Relaxed structures from a DFT study of these cases:
- an O vacancy with added N near the interface of amorphous HfO2 on amorphous InGa3Zn2O8
- an O vacancy near the interface of amorphous HfO2 on amorphous InGa3Zn2O8

They can include metastable forms and reference structures, such as a clean host or a free molecule. Learned potentials proposed many of the starting structures, and made any amorphous part.

A periodic cell (Ga30Hf40In10NO159Zn20, charge +1), relaxed in r2SCAN:
260
Lattice="11 0 0 0 11 0 0 0 25.96" pbc="T T T"
Ga 0.908 4.914 0.135
O 0.67 1.459 0.475
Ga 1.859 9.418 0.559
O 4.458 10.949 0.65
O 4.58 5.759 0.74
Zn 4.895 1.861 0.936
O 10.347 5.889 0.932
O 0.508 8.173 0.871
O 3.472 8.465 0.896
In 9.764 2.418 1.046
O 7.777 9.945 1.322
O 1.904 5.611 1.598
O 7.28 5.85 1.709
Zn 7.367 0.821 1.776
Zn 7.177 7.96 1.763
In 9.852 9.802 1.871
O 1.094 10.423 1.95
Zn 5.781 4.572 1.988
O 3.274 1.978 2.1
O 6.302 2.622 2.109
Ga 4.624 9.771 2.094
Ga 1.483 1.342 2.197
Zn 2.748 3.865 2.317
Ga 0.566 6.82 2.272
In 3.543 6.803 2.424
O 9.111 7.759 2.382
O 9.401 0.873 2.508
O 9.006 3.711 2.49
Ga 9.015 5.587 2.541
O 0.903 3.158 2.601
O 5.368 8.09 2.79
O 5.889 0.053 3.058
O 1.769 7.872 3.205
O 4.233 4.746 3.277
O 3.427 10.158 3.443
Zn 7.621 2.967 3.547
O 10.726 5.777 3.566
Zn 4.139 1.01 3.662
Ga 1.566 9.71 3.707
O 10.376 9.627 4.029
O 1.246 0.747 4.095
Ga 0.439 4.149 4.114
O 8.314 5.969 4.322
In 9.156 7.895 4.537
In 10.156 0.802 4.557
Ga 5.599 7.796 4.649
Ga 6.825 10.603 4.564
O 3.752 6.884 4.653
O 7.201 8.826 4.721
O 8.139 0.828 5.103
O 10.422 2.939 5.101
O 6.793 3.484 5.131
Ga 3.787 4.998 5.093
O 3.762 1.925 5.246
O 1.951 4.633 5.152
Ga 7.408 5.114 5.641
O 1.741 9.385 5.567
O 6.013 6.315 5.664
Ga 2.872 8.005 5.826
O 5.941 0.162 6.091
In 2.012 1.143 6.06
Zn 5.261 2.689 6.125
O 4.66 8.631 6.275
O 9.866 7.79 6.497
O 10.866 0.299 6.637
Zn 0.097 9.28 6.618
O 4.349 4.36 6.758
Ga 7.559 0.985 6.904
Ga 10.577 3.183 6.927
Zn 1.73 5.048 7.1
O 2.159 7.105 7.231
Ga 4.767 10.268 7.152
O 10.801 4.968 7.253
Zn 5.827 7.207 7.327
O 1.301 2.618 7.357
O 8.147 5.145 7.363
O 3.082 10.94 7.46
Ga 9.607 6.338 7.601
O 6.423 2.238 7.652
O 9.218 2.189 7.727
O 8.326 10.645 7.983
Ga 9.99 0.455 8.374
O 7.284 7.637 8.447
O 0.354 9.697 8.621
Ga 4.417 4.43 8.688
O 4.696 6.501 8.726
In 7.819 3.503 8.775
O 5.681 10.287 8.756
O 2.587 4.963 8.904
Ga 2.958 7.058 8.882
Ga 2.15 10.313 8.945
Ga 7.416 9.347 9.095
Zn 1.951 2.558 9.188
Zn 5.545 1.377 9.317
O 3.996 2.699 9.432
O 10.118 6.832 9.36
O 3.297 8.97 9.534
O 6.121 4.506 9.638
O 2.011 0.752 10.04
Ga 10.591 8.574 9.957
O 7.29 1.851 10.119
O 9.982 0.832 10.244
O 0.572 3.578 10.178
In 6.297 6.599 10.182
O 1.868 6.907 10.34
O 8.893 9.213 10.323
Ga 4.761 9.795 10.573
O 8.774 4.107 10.655
Ga 1.543 5.072 10.662
Ga 9.437 5.833 10.83
O 6.345 8.807 10.777
O 4.976 0.545 11.043
Ga 8.35 0.809 11.218
Zn 0.617 0.14 11.267
O 0.779 9.186 11.275
O 7.973 6.706 11.432
In 3.732 2.137 11.598
Zn 6.928 3.362 11.55
O 4.846 6.512 11.718
Ga 2.301 8.163 11.654
O 2.732 4.115 11.775
In 10.451 3.077 11.86
O 10.945 5.711 11.889
Ga 8.032 8.572 12.006
O 3.811 9.148 12.175
Ga 4.084 5.081 12.505
O 8.109 10.504 12.525
O 0.529 1.412 12.613
O 7.938 2.022 12.645
O 5.294 3.607 12.613
O 2.23 6.795 12.927
Zn 5.275 7.877 13.004
O 9.752 8.143 13.019
O 3.153 1.007 13.213
O 7.036 8.198 13.577
Hf 0.108 6.765 13.696
N 10.369 3.683 13.845
Zn 9.648 9.852 13.814
Zn 3.883 10.25 13.818
Hf 7.205 0.926 14.227
Hf 1.512 1.284 14.405
O 4.127 5.388 14.377
Zn 7.9 6.843 14.556
O 1.264 8.369 14.554
O 10.792 2.603 14.773
O 7.248 4.908 14.841
O 4.519 8.248 14.831
O 0.046 10.721 14.797
O 5.555 2.04 14.906
O 9.64 6.082 14.909
Hf 2.899 7.048 14.86
Hf 5.511 4.022 14.965
O 5.608 10.614 15.009
O 8.439 10.682 15.2
O 1.282 5.814 15.262
O 8.264 2.256 15.353
O 2.717 10.716 15.419
Hf 9.206 4.166 15.497
O 2.885 2.508 15.558
Hf 9.773 1.018 16.052
Hf 4.355 0.919 16.222
Hf 5.953 8.94 16.33
Hf 1.043 9.603 16.304
O 7.585 7.594 16.398
O 0.808 1.267 16.458
O 2.389 7.707 16.756
O 10.657 7.989 16.781
O 5.436 4.171 16.949
O 10.9 4.153 16.914
Hf 1.71 2.938 17.208
Hf 0.741 6.263 17.151
O 8.366 4.589 17.428
O 5.21 7.384 17.487
O 4.604 9.958 17.501
O 10.111 10.409 17.469
O 5.835 1.316 17.579
O 9.428 1.945 17.847
Hf 6.779 5.865 17.784
Hf 8.93 8.541 17.803
O 7.262 9.79 17.821
O 3.377 1.918 17.972
O 1.984 10.064 18.041
O 2.099 4.885 18.067
Hf 3.494 8.27 18.427
Hf 5.242 3 18.739
Hf 9.914 3.79 18.795
O 0.91 1.964 18.912
O 10.632 5.829 18.856
O 8.067 6.989 18.856
O 1.534 7.574 19.07
Hf 6.436 0.141 19.235
Hf 10.104 0.566 19.198
O 5.944 4.961 19.345
Hf 2.635 0.538 19.419
O 10.021 8.499 19.554
O 6.891 2.243 19.723
O 3.754 6.624 19.71
O 4.64 1.014 19.996
Hf 1.725 5.705 19.98
O 8.672 4.623 20.099
O 3.345 9.574 20.086
O 8.373 10.895 20.062
O 0.702 10.878 20.293
O 4.178 3.515 20.397
O 0.543 4.079 20.395
O 9.706 2.214 20.454
Hf 9.412 6.522 20.462
Hf 0.816 8.839 20.552
O 6.154 9.823 20.867
Hf 4.737 5.416 21.115
O 2.373 1.669 21.191
Hf 7.681 3.275 21.295
O 0.354 6.854 21.317
Hf 0.523 2.364 21.434
O 8.073 7.729 21.382
O 2.645 5.62 21.763
Hf 8.072 9.683 21.792
O 6.638 4.941 21.919
Hf 4.388 9.101 21.85
Hf 4.242 2.078 21.984
O 5.304 7.23 22.026
O 10.231 9.463 21.956
O 2.294 8.497 22.08
O 9.105 5.64 22.416
O 4.271 0.014 22.518
O 6.275 2.178 22.466
O 4.274 4.02 22.87
Hf 7.227 6.689 22.942
O 8.742 2.806 22.959
O 0.514 3.471 23.118
Hf 1.681 6.841 23.078
O 0.416 0.969 23.236
O 7.16 8.769 23.466
O 8.652 10.82 23.462
Hf 10.636 10.206 23.731
Hf 9.713 4.386 23.851
O 3.224 1.777 24.028
O 0.426 8.296 24.012
O 4.259 8.961 24.015
Hf 7.167 2.215 24.386
O 3.138 6.38 24.408
O 0.336 5.844 24.465
O 5.83 5.978 24.469
Hf 3.986 10.916 24.553
O 6.117 0.358 24.654
Hf 1.31 2.179 24.658
O 8.524 6.651 24.69
Hf 4.186 4.496 24.753
O 8.085 3.961 25.047
O 1.982 10.446 25.018
Hf 7.515 9.975 25.142
Hf 4.665 7.493 25.341
O 5.484 3.036 25.379
Hf 10.237 7.41 25.384
O 10.724 3.541 25.524
O 2.377 3.848 25.503
O 9.604 9.445 25.462
Zn 7.285 5.53 25.794
O 8.244 1.287 25.892
O 6.332 8.399 25.953

A periodic cell (Ga30Hf40In10NO159Zn20, net moment 1 μB), relaxed in r2SCAN:
260
Lattice="11 0 0 0 11 0 0 0 25.96" pbc="T T T"
O 6.255 8.43 0.009
Ga 0.838 4.852 0.193
O 0.616 1.346 0.392
Ga 1.796 9.369 0.559
O 4.497 5.756 0.73
O 4.28 10.999 0.666
O 0.505 8.077 0.828
O 10.249 5.836 0.945
O 3.431 8.472 0.92
Zn 4.766 1.898 0.995
In 9.727 2.457 1.099
O 7.684 9.998 1.304
Zn 7.273 0.875 1.708
O 1.816 5.534 1.662
O 7.163 5.871 1.701
Zn 7.072 7.989 1.773
In 9.777 9.842 1.814
O 1.029 10.384 1.937
Ga 1.392 1.312 2.141
O 6.23 2.612 2.13
Zn 5.737 4.568 2.134
Ga 4.499 9.784 2.102
O 3.147 2.042 2.172
Ga 0.496 6.791 2.267
O 9.022 7.815 2.3
O 0.581 3.063 2.376
O 9.332 0.88 2.473
Ga 8.877 5.618 2.521
In 3.46 6.785 2.461
O 8.879 3.735 2.551
Zn 2.614 3.861 2.674
O 5.237 8.091 2.852
O 5.754 0.068 2.997
O 1.694 7.865 3.165
O 4.228 4.913 3.35
O 3.325 10.175 3.473
Zn 7.574 2.832 3.643
O 10.569 5.819 3.552
Zn 4.037 1.017 3.701
Ga 1.482 9.675 3.728
Ga 0.155 4.095 3.893
O 10.307 9.665 3.972
O 1.159 0.778 4.059
O 8.142 6.097 4.25
In 10.075 0.818 4.52
O 1.894 4.311 4.535
In 9.06 7.976 4.463
Ga 6.741 10.676 4.48
Ga 5.474 7.885 4.709
O 7.111 8.912 4.673
O 3.507 6.927 4.84
O 8.002 1.022 4.918
O 10.239 2.983 5.029
O 6.524 3.647 4.98
Ga 3.462 5.075 5.13
O 3.664 1.985 5.256
Ga 7.226 5.207 5.535
O 1.626 9.346 5.591
O 5.932 6.476 5.764
O 5.894 0.247 6.006
In 1.893 1.244 6.011
Zn 5.058 2.934 6.116
Ga 2.79 8.061 6.086
O 4.591 8.715 6.318
O 9.724 7.945 6.427
O 10.841 0.323 6.568
Zn 0.022 9.328 6.695
Ga 7.471 1.151 6.791
Ga 10.415 3.442 6.813
O 4.039 4.563 6.805
O 10.67 5.234 7.087
Ga 4.766 10.385 7.126
O 8.071 5.137 7.186
O 1.038 2.672 7.296
O 3.059 0.035 7.393
Zn 5.698 7.294 7.446
O 9.074 2.276 7.463
O 6.301 2.399 7.484
Ga 9.217 6.572 7.531
O 2.1 7.443 7.675
O 8.34 10.721 7.748
Zn 1.078 5.819 8.125
Ga 9.909 0.679 8.195
O 7.464 7.595 8.297
O 5.782 10.252 8.636
In 7.748 3.616 8.726
Ga 4.291 4.711 8.706
O 0.436 9.767 8.673
Ga 7.509 9.399 8.838
Zn 1.911 2.628 8.916
O 4.604 6.732 8.924
Ga 2.217 10.341 8.88
Zn 5.456 1.665 9.145
O 3.842 2.918 9.124
O 10.245 6.929 9.143
O 6.057 4.681 9.405
Ga 2.893 7.416 9.418
O 2.448 5.487 9.534
O 3.452 9.197 9.62
O 7.28 1.846 9.735
O 9.598 3.995 9.714
O 1.972 0.775 9.954
O 9.985 1.006 10.035
Ga 10.763 8.623 10.003
In 6.442 6.619 10.193
O 8.99 9.263 10.172
Ga 9.756 5.67 10.425
O 6.532 8.831 10.543
O 1.377 7.785 10.613
Ga 4.933 9.916 10.595
O 4.85 0.738 10.711
O 1.444 3.166 10.703
Ga 8.336 1.271 11.009
Zn 0.529 0.278 11.082
In 3.34 2.013 11.229
O 8.157 5.984 11.223
Ga 2.009 4.901 11.344
In 10.574 3.053 11.588
O 0.101 5.269 11.633
O 3.635 4.037 11.747
Ga 7.962 9.207 11.726
O 5.25 6.604 11.923
O 0.083 9.53 11.889
O 8.645 2.611 12.206
O 7.715 0.013 12.256
O 4.678 9.438 12.368
Zn 8.013 4.507 12.544
Ga 1.167 7.998 12.498
Ga 4.888 4.984 12.584
O 10.997 1.198 12.719
O 2.182 6.286 12.815
O 2.826 0.935 12.946
O 6.303 3.998 13.161
Zn 5.777 8.049 13.158
O 7.734 8.222 13.196
O 1.156 3.604 13.335
O 10.666 7.344 13.437
Zn 10.361 10.425 13.456
Zn 3.5 10.2 13.574
Hf 0.284 5.433 13.843
N 9.434 4.438 13.852
O 2.153 8.6 14.03
Hf 1.456 1.813 14.101
Hf 7.276 0.77 14.215
O 4.323 5.198 14.425
Zn 9.011 7.465 14.494
Hf 3.213 6.887 14.703
O 8.899 10.675 14.712
O 5.602 1.974 14.831
O 4.982 7.895 14.93
O 0.556 10.863 15.067
Hf 5.727 3.981 15.169
O 8.352 2.112 15.342
O 6.133 10.558 15.298
O 1.68 5.635 15.367
O 3.325 10.474 15.493
O 2.882 2.3 15.55
O 10.097 5.875 15.65
O 0.171 2.314 15.676
O 7.306 5.014 15.755
Hf 9.184 3.992 15.932
Hf 9.886 0.834 16.104
O 7.999 7.928 16.069
Hf 1.583 9.439 16.134
Hf 4.494 0.923 16.202
Hf 6.167 8.786 16.443
O 2.729 7.659 16.592
O 0.011 8.086 16.684
Hf 0.702 6.183 17.085
Hf 1.77 2.972 17.164
O 5.338 3.955 17.15
O 10.969 4.108 17.155
O 10.102 10.361 17.478
O 5.918 1.18 17.63
O 5.496 7.148 17.571
Hf 9.138 8.463 17.726
O 8.442 4.242 17.819
O 9.48 1.83 17.87
O 3.461 1.861 17.926
Hf 6.84 5.554 17.873
O 7.476 9.639 17.911
O 4.915 9.693 17.892
O 2.144 10.104 17.862
O 2.199 4.8 18.02
Hf 3.686 8.047 18.444
O 0.995 1.723 18.523
O 8.242 6.828 18.668
Hf 5.243 2.797 18.861
O 10.763 5.759 18.941
Hf 10.062 3.631 18.979
O 1.666 7.496 18.983
Hf 10.076 0.4 19.231
Hf 6.409 10.918 19.221
Hf 2.663 0.466 19.341
O 6.14 4.675 19.539
O 10.14 8.429 19.532
O 3.849 6.418 19.676
O 6.907 2.051 19.812
Hf 1.785 5.6 19.93
O 4.611 0.911 20
O 3.245 9.406 20.082
O 8.364 10.787 20.097
O 0.769 10.762 20.175
O 0.756 3.865 20.331
O 8.889 4.527 20.354
O 9.879 2.047 20.453
O 4.149 3.438 20.47
Hf 9.461 6.518 20.469
Hf 0.962 8.753 20.519
O 6.122 9.748 20.925
O 2.346 1.578 21.131
Hf 4.721 5.322 21.238
Hf 7.529 3.297 21.271
O 0.404 6.788 21.279
O 8.033 7.697 21.311
Hf 0.547 2.257 21.553
O 2.644 5.6 21.762
Hf 8.093 9.64 21.804
Hf 4.357 9.053 21.88
O 10.257 9.461 21.93
Hf 4.176 2.016 22.039
O 5.267 7.194 22.022
O 6.615 4.929 22.053
O 2.271 8.445 22.154
O 6.189 2.159 22.505
O 9.133 5.785 22.53
O 4.216 10.97 22.532
O 8.671 2.83 22.893
O 4.215 3.986 22.934
Hf 7.224 6.713 22.978
O 0.472 3.471 23.124
Hf 1.614 6.77 23.098
O 0.42 0.932 23.243
O 7.144 8.751 23.469
O 8.664 10.768 23.48
Hf 10.65 10.147 23.744
Hf 9.658 4.359 23.836
O 3.153 1.718 24.023
O 0.315 8.207 23.975
O 4.25 8.931 24.02
Hf 7.087 2.229 24.402
O 3.079 6.373 24.419
O 0.283 5.793 24.513
O 5.771 5.988 24.473
Hf 3.914 10.864 24.572
O 6.061 0.335 24.686
Hf 1.257 2.18 24.683
Hf 4.125 4.503 24.826
O 8.402 6.705 24.782
O 8.018 3.976 25.016
O 1.908 10.309 24.959
Hf 7.484 9.978 25.143
O 5.414 3.02 25.408
Hf 10.166 7.364 25.407
Hf 4.617 7.471 25.375
O 10.651 3.497 25.513
O 2.309 3.825 25.486
O 9.597 9.442 25.504
Zn 7.189 5.506 25.806
O 8.205 1.32 25.867

A periodic cell (Ga30Hf40In10NO159Zn20, charge +1, net moment 2 μB), relaxed in r2SCAN:
260
Lattice="11 0 0 0 11 0 0 0 25.96" pbc="T T T"
Ga 0.898 4.836 0.218
O 0.658 1.324 0.359
Ga 1.848 9.341 0.556
O 4.547 5.739 0.728
O 4.31 10.992 0.655
O 0.631 7.989 0.786
O 3.498 8.466 0.913
Zn 4.79 1.891 1
O 10.298 5.814 0.954
In 9.741 2.461 1.084
O 7.709 9.982 1.325
Zn 7.297 0.868 1.723
O 1.865 5.51 1.691
O 7.205 5.877 1.706
Zn 7.115 7.981 1.791
In 9.8 9.853 1.829
O 1.04 10.356 1.916
Ga 1.409 1.304 2.118
O 6.253 2.618 2.127
Zn 5.763 4.576 2.132
Ga 4.528 9.786 2.103
O 3.168 2.032 2.167
Ga 0.532 6.775 2.279
O 9.09 7.811 2.293
O 0.6 3.054 2.354
O 9.352 0.889 2.465
Ga 8.915 5.61 2.53
In 3.491 6.788 2.459
O 8.902 3.728 2.554
Zn 2.662 3.846 2.691
O 5.266 8.093 2.856
O 5.771 0.073 2.992
O 1.717 7.87 3.168
O 4.26 4.927 3.363
O 3.342 10.176 3.464
Zn 7.584 2.844 3.646
O 10.597 5.807 3.562
Zn 4.052 1.014 3.706
Ga 1.499 9.682 3.722
Ga 0.184 4.08 3.877
O 1.168 0.777 4.035
O 10.314 9.679 3.981
O 8.161 6.11 4.248
In 10.079 0.83 4.513
O 1.918 4.298 4.537
In 9.076 7.986 4.462
Ga 6.751 10.682 4.481
Ga 5.482 7.906 4.716
O 7.126 8.921 4.676
O 3.516 6.946 4.847
O 8.002 1.039 4.908
O 10.26 2.987 5.024
O 6.547 3.652 5.001
Ga 3.473 5.096 5.131
O 3.674 2.002 5.247
Ga 7.228 5.231 5.527
O 1.626 9.368 5.586
O 5.931 6.492 5.765
O 5.884 0.261 5.994
In 1.886 1.286 5.986
Zn 5.055 2.958 6.119
Ga 2.792 8.087 6.08
O 4.591 8.742 6.332
O 9.713 7.97 6.437
O 10.832 0.349 6.557
Zn 0.017 9.352 6.68
Ga 7.449 1.185 6.772
Ga 10.408 3.461 6.805
O 4.032 4.587 6.814
O 10.643 5.253 7.108
Ga 4.747 10.425 7.127
O 8.048 5.184 7.192
O 1.038 2.704 7.284
O 3.035 0.072 7.383
O 9.056 2.309 7.457
O 6.278 2.408 7.5
Ga 9.197 6.608 7.543
Zn 5.671 7.296 7.45
O 2.071 7.479 7.663
O 8.303 10.763 7.744
Zn 1.098 5.82 8.069
Ga 9.888 0.697 8.176
O 7.41 7.643 8.322
In 7.715 3.653 8.694
Ga 4.282 4.745 8.711
O 0.384 9.812 8.675
O 5.745 10.361 8.66
Ga 7.446 9.453 8.829
Zn 1.934 2.641 8.891
O 4.567 6.773 8.94
Ga 2.176 10.38 8.861
Zn 5.423 1.68 9.186
O 3.839 2.96 9.155
O 10.157 6.981 9.175
O 6.046 4.74 9.407
Ga 2.849 7.465 9.409
O 2.423 5.533 9.512
O 3.414 9.243 9.608
O 9.543 4.033 9.734
O 7.208 1.978 9.818
O 1.943 0.807 9.948
O 9.944 1.049 10.014
Ga 10.696 8.666 10.003
In 6.384 6.666 10.218
O 8.91 9.328 10.161
Ga 9.703 5.705 10.439
O 1.334 7.841 10.61
O 6.429 8.863 10.561
Ga 4.851 9.971 10.63
O 1.424 3.222 10.658
O 4.788 0.789 10.783
Ga 8.317 1.318 10.997
Zn 0.501 0.287 11.059
In 3.261 2.058 11.283
Ga 1.969 4.962 11.292
O 8.094 5.96 11.279
In 10.568 3.068 11.53
O 0.075 5.333 11.608
Ga 7.875 9.289 11.701
O 3.555 4.084 11.793
O 10.989 9.549 11.882
O 5.243 6.574 11.987
O 7.611 0.086 12.211
O 8.648 2.652 12.227
Zn 7.804 4.383 12.362
O 4.554 9.493 12.408
Ga 1.105 8.058 12.495
O 10.902 1.196 12.643
Ga 4.828 4.969 12.668
O 2.13 6.335 12.808
O 2.642 1.041 12.995
Zn 5.688 8.102 13.139
O 6.195 3.839 13.18
O 7.643 8.297 13.165
O 0.946 3.615 13.302
O 10.598 7.375 13.442
Zn 10.228 10.518 13.412
Zn 3.335 10.306 13.565
N 9.267 4.616 13.736
Hf 0.296 5.479 13.804
O 2.064 8.643 14.042
Hf 7.06 0.791 14.172
Hf 1.234 1.848 14.197
Zn 8.96 7.599 14.405
O 4.311 5.192 14.498
O 8.72 10.698 14.636
Hf 3.182 6.936 14.695
O 5.321 1.835 14.919
O 4.975 7.884 14.937
O 0.396 10.964 15.124
Hf 5.635 3.853 15.226
O 10.483 2.401 15.259
O 1.684 5.68 15.309
O 6.09 10.464 15.295
O 7.957 2.107 15.391
O 3.108 10.579 15.486
O 2.427 2.534 15.65
O 10.146 5.677 15.61
O 7.21 4.945 15.754
Hf 9.107 3.908 15.879
Hf 9.64 0.811 16.067
O 8.057 7.88 16.056
Hf 1.457 9.485 16.186
Hf 4.599 0.57 16.389
Hf 6.204 8.685 16.42
O 2.676 7.702 16.57
O 10.966 7.993 16.681
Hf 0.718 6.109 17.05
O 0.117 3.923 17.138
O 5.285 3.915 17.2
O 10.145 10.32 17.442
Hf 1.972 3.046 17.45
O 5.511 7.144 17.598
O 4.821 9.735 17.616
O 6.077 1.127 17.701
O 8.508 4.231 17.752
Hf 6.847 5.525 17.847
Hf 9.156 8.428 17.758
O 3.571 1.734 17.937
O 9.476 1.792 17.867
O 7.463 9.589 17.941
O 2.148 10.028 17.917
O 2.3 4.974 18.008
Hf 3.654 8.07 18.418
O 1.044 1.605 18.549
O 8.252 6.784 18.654
Hf 5.352 2.743 18.895
Hf 10.111 3.576 18.934
O 10.789 5.718 18.892
O 1.691 7.534 19.034
Hf 10.241 0.388 19.185
Hf 6.604 10.962 19.326
Hf 2.756 0.387 19.401
O 6.197 4.648 19.519
O 10.156 8.39 19.549
O 3.88 6.444 19.695
O 7.037 2.036 19.864
Hf 1.826 5.644 19.948
O 4.733 0.895 20.034
O 3.432 9.411 20.055
O 8.524 10.766 20.117
O 0.888 3.814 20.195
O 0.862 10.71 20.227
O 8.934 4.474 20.291
O 9.977 2.026 20.443
O 4.206 3.413 20.45
Hf 9.488 6.457 20.445
Hf 0.944 8.721 20.582
O 6.25 9.755 20.979
O 2.422 1.56 21.121
Hf 4.765 5.306 21.218
Hf 7.628 3.289 21.328
O 0.428 6.729 21.288
O 8.104 7.667 21.311
Hf 0.627 2.277 21.544
O 2.691 5.565 21.768
Hf 8.215 9.605 21.837
Hf 4.449 9.026 21.88
Hf 4.247 1.997 22.049
O 6.655 4.902 22.04
O 5.348 7.17 22.023
O 10.351 9.419 21.969
O 2.347 8.399 22.118
O 6.252 2.138 22.517
O 9.164 5.695 22.454
O 4.26 10.945 22.526
O 4.272 3.97 22.924
O 8.724 2.828 22.954
Hf 7.292 6.674 22.963
O 0.503 3.491 23.102
Hf 1.68 6.739 23.114
O 0.492 0.928 23.22
O 7.295 8.695 23.505
O 8.763 10.747 23.504
Hf 10.752 10.141 23.786
Hf 9.675 4.399 23.902
O 3.199 1.701 24.016
O 0.378 8.181 23.977
O 4.327 8.909 24.017
Hf 7.131 2.193 24.423
O 3.156 6.362 24.412
O 0.353 5.775 24.525
O 5.845 5.961 24.475
Hf 3.954 10.843 24.565
O 6.104 0.294 24.671
Hf 1.299 2.192 24.667
O 8.546 6.498 24.723
Hf 4.183 4.485 24.82
O 1.939 10.265 24.939
O 8.076 3.894 25.114
Hf 7.551 9.977 25.162
O 5.452 2.989 25.402
Hf 10.232 7.346 25.419
Hf 4.695 7.453 25.379
O 10.712 3.487 25.517
O 2.366 3.82 25.482
O 9.667 9.408 25.535
Zn 7.235 5.463 25.823
O 8.24 1.244 25.87
O 6.353 8.386 25.952
